Relaxed surfaces of Zn2Ga2S5 (P21)

Miller indices refer to the conventional cell with roughly a = 6.5 Å, b = 6.1 Å, c = 9.9 Å, beta = 109.2°. A slab's termination, or an adsorbate's site, needn't be the most stable one. Unless it was free, the lattice is the bulk crystal's, which may come from another functional.

A (100) slab (8 Ga, 20 S and 8 Zn atoms), relaxed in r2SCAN:
36
Lattice="6.1569 0 0 0 9.8952 0 0 0 25.4605" pbc="T T F"
S 0.803 4.869 6.973
S 3.905 7.193 7.419
Zn 2.975 5.138 7.542
Zn 6.043 6.675 7.975
S 0.801 1.336 8.069
Ga 0.131 3.371 8.617
S 3.945 3.416 8.627
Ga 3.188 7.796 9.518
S 0.893 7.847 9.608
S 3.938 0.006 9.843
Ga 0.087 0.1 9.756
S 0.865 4.279 10.599
Ga 3.164 4.177 10.656
S 3.964 6.31 11.074
S 0.816 0.718 11.882
Zn 3.178 0.781 11.899
Zn 0.026 2.918 12.299
S 3.875 2.918 12.366
S 0.797 6.978 13.094
Zn 3.105 6.977 13.161
Zn 0.1 9.114 13.561
S 3.894 9.177 13.578
S 0.885 3.585 14.387
Ga 0.086 5.718 14.804
S 3.943 5.616 14.861
S 0.86 9.889 15.618
Ga 3.165 9.795 15.704
S 3.971 2.048 15.852
Ga 0.109 2.099 15.943
S 0.867 6.48 16.834
Ga 3.21 6.524 16.843
S 3.88 8.56 17.391
Zn 2.964 3.221 17.485
Zn 6.053 4.757 17.918
S 0.826 2.703 18.042
S 3.882 5.027 18.487
